Relaxed surfaces of Ag2NiMnO4 (P2/c)

Miller indices refer to the conventional cell with roughly a = 6.4 Å, b = 5.9 Å, c = 5.2 Å, beta = 105.5°. A slab's termination, or an adsorbate's site, needn't be the most stable one. Unless it was free, the lattice is the bulk crystal's, which may come from another functional.

A (12-1) slab with H2O added as an adsorbate (Ag24H2Mn12Ni12O49), relaxed in r2SCAN+U with the first 32 atoms held:
99
Lattice="11.8211 0 0 5.7978 12.86 0 0 0 20.6942" pbc="T T F"
O 1.468 1.974 6.146
O 7.207 8.378 6.146
O 10.404 8.351 6.097
O 4.444 1.936 6.178
O 7.263 1.916 6.178
O 10.477 1.967 6.153
O 4.35 8.401 6.243
O 13.344 8.378 6.202
Mn 2.952 3.046 6.634
Ag 4.4 6.346 6.622
Ag 7.266 6.364 6.581
Ag 10.398 6.353 6.64
Mn 11.79 9.462 6.646
Ag 7.285 12.8 6.631
Ag 13.211 12.763 6.629
Ag 16.207 12.811 6.606
Mn 5.919 3 6.736
Ni 8.882 3.019 6.658
Ni 11.85 3.051 6.722
Ag 13.29 6.338 6.676
Ni 8.813 9.399 6.656
Ni 5.834 9.498 6.688
Ag 10.257 12.76 6.653
Mn 14.747 9.46 6.782
O 4.424 4.272 6.978
O 7.287 4.302 6.964
O 13.285 10.705 7.015
O 16.169 10.728 7.004
O 7.267 10.737 7.138
O 10.458 4.311 7.179
O 13.309 4.277 7.184
O 10.361 10.723 7.183
O 5.912 2.676 8.528
O 8.983 2.734 8.626
O 14.726 9.115 8.57
O 2.847 2.702 8.727
O 11.833 2.749 8.735
O 11.657 9.118 8.742
O 5.941 9.153 8.662
O 8.792 9.179 8.666
Ni 7.423 3.929 9.043
Ag 8.843 7.138 9.006
Mn 7.316 10.355 9.035
Ag 2.973 0.695 9.124
Ag 5.913 0.681 9.091
Ag 8.928 0.737 9.099
Ag 11.869 0.708 9.069
Ni 4.415 3.9 9.11
Mn 10.349 3.928 9.078
Ag 14.742 7.115 9.12
Ag 5.884 7.155 9.142
Mn 10.278 10.334 9.113
Ni 13.214 10.356 9.128
Ni 16.225 10.358 9.11
Mn 13.308 3.894 9.185
Ag 11.78 7.131 9.203
O 8.986 5.144 9.442
O 8.793 11.513 9.456
O 5.967 11.565 9.485
O 2.853 5.114 9.579
O 5.918 5.146 9.637
O 11.841 5.093 9.554
O 11.64 11.539 9.556
O 14.734 11.603 9.654
O 10.264 3.517 10.997
O 10.171 9.937 11.014
O 7.32 9.973 11.008
O 13.289 3.476 11.052
O 4.571 3.469 11.175
O 7.399 3.544 11.162
O 13.312 10.017 11.164
O 16.198 9.988 11.206
Mn 5.925 4.787 11.427
Ag 10.378 1.484 11.538
Ni 3.028 4.713 11.528
Ag 7.337 7.914 11.534
Ni 8.774 11.194 11.48
Ni 11.735 11.262 11.536
Mn 14.726 11.273 11.454
Ag 1.514 1.427 11.559
Ag 4.459 1.42 11.594
Ag 7.441 1.496 11.575
Mn 8.851 4.788 11.553
Ni 11.768 4.772 11.552
Ag 10.219 7.891 11.565
Ag 13.255 8.004 11.572
Mn 5.853 11.199 11.562
Ag 4.428 7.912 11.734
O 4.574 5.839 12.015
O 7.341 5.874 12.008
O 13.377 12.347 12.035
O 16.188 12.314 12.038
O 10.25 5.89 12.119
O 13.328 5.935 12.134
O 7.339 12.263 12.067
O 10.141 12.277 12.066
H 13.5 6.207 13.053
O 14.401 8.019 13.412
H 14.189 8.799 13.939

A (12-1) slab with H2O added as an adsorbate (Ag24H2Mn12Ni12O49), relaxed in r2SCAN+U with the first 32 atoms held:
99
Lattice="11.8211 0 0 5.7978 12.86 0 0 0 20.6942" pbc="T T F"
O 1.468 1.974 6.146
O 7.207 8.378 6.146
O 10.404 8.351 6.097
O 4.444 1.936 6.178
O 7.263 1.916 6.178
O 10.477 1.967 6.153
O 4.35 8.401 6.243
O 13.344 8.378 6.202
Mn 2.952 3.046 6.634
Ag 4.4 6.346 6.622
Ag 7.266 6.364 6.581
Ag 10.398 6.353 6.64
Mn 11.79 9.462 6.646
Ag 7.285 12.8 6.631
Ag 13.211 12.763 6.629
Ag 16.207 12.811 6.606
Mn 5.919 3 6.736
Ni 8.882 3.019 6.658
Ni 11.85 3.051 6.722
Ag 13.29 6.338 6.676
Ni 8.813 9.399 6.656
Ni 5.834 9.498 6.688
Ag 10.257 12.76 6.653
Mn 14.747 9.46 6.782
O 4.424 4.272 6.978
O 7.287 4.302 6.964
O 13.285 10.705 7.015
O 16.169 10.728 7.004
O 7.267 10.737 7.138
O 10.458 4.311 7.179
O 13.309 4.277 7.184
O 10.361 10.723 7.183
O 5.908 2.678 8.534
O 8.983 2.72 8.634
O 14.731 9.127 8.57
O 2.848 2.701 8.717
O 11.842 2.75 8.745
O 5.938 9.164 8.666
O 8.794 9.183 8.668
O 11.661 9.131 8.752
Ni 7.421 3.926 9.039
Ag 8.854 7.139 9.004
Mn 7.32 10.362 9.03
Ag 2.968 0.698 9.114
Ag 5.913 0.68 9.088
Ag 8.926 0.715 9.12
Ag 11.869 0.714 9.073
Ni 4.409 3.906 9.087
Mn 10.349 3.925 9.084
Ag 14.73 7.125 9.103
Ag 5.902 7.154 9.096
Mn 10.286 10.34 9.107
Ni 16.217 10.379 9.117
Mn 13.315 3.909 9.161
Ag 11.781 7.131 9.19
Ni 13.223 10.351 9.165
O 8.977 5.139 9.444
O 8.795 11.52 9.448
O 2.869 5.114 9.533
O 11.839 5.085 9.526
O 5.97 11.574 9.48
O 5.906 5.15 9.627
O 11.65 11.542 9.556
O 14.725 11.597 9.737
O 10.273 3.545 11.012
O 7.33 9.991 11.007
O 10.175 9.957 11.013
O 13.367 3.533 11.057
O 4.466 3.541 11.191
O 7.35 3.565 11.178
O 13.334 9.955 11.221
O 16.226 9.993 11.216
Mn 5.888 4.81 11.414
Ag 10.383 1.506 11.535
Ni 2.979 4.77 11.51
Mn 8.845 4.807 11.548
Ni 11.821 4.869 11.54
Ag 7.346 7.93 11.517
Ni 8.786 11.218 11.471
Mn 14.718 11.212 11.546
Ni 11.744 11.252 11.525
Ag 1.531 1.47 11.561
Ag 4.426 1.459 11.587
Ag 7.417 1.504 11.557
Ag 4.414 7.92 11.585
Ag 10.237 7.915 11.554
Ag 13.366 7.898 11.625
Mn 5.876 11.226 11.551
O 4.464 5.866 11.96
O 7.292 5.89 11.998
O 10.153 12.304 12.045
O 10.229 5.918 12.102
O 13.427 5.885 12.061
O 7.352 12.295 12.055
O 16.228 12.338 12.055
O 13.335 12.359 12.059
O 14.707 10.819 13.623
H 13.951 11.429 13.727
H 15.477 11.371 13.835
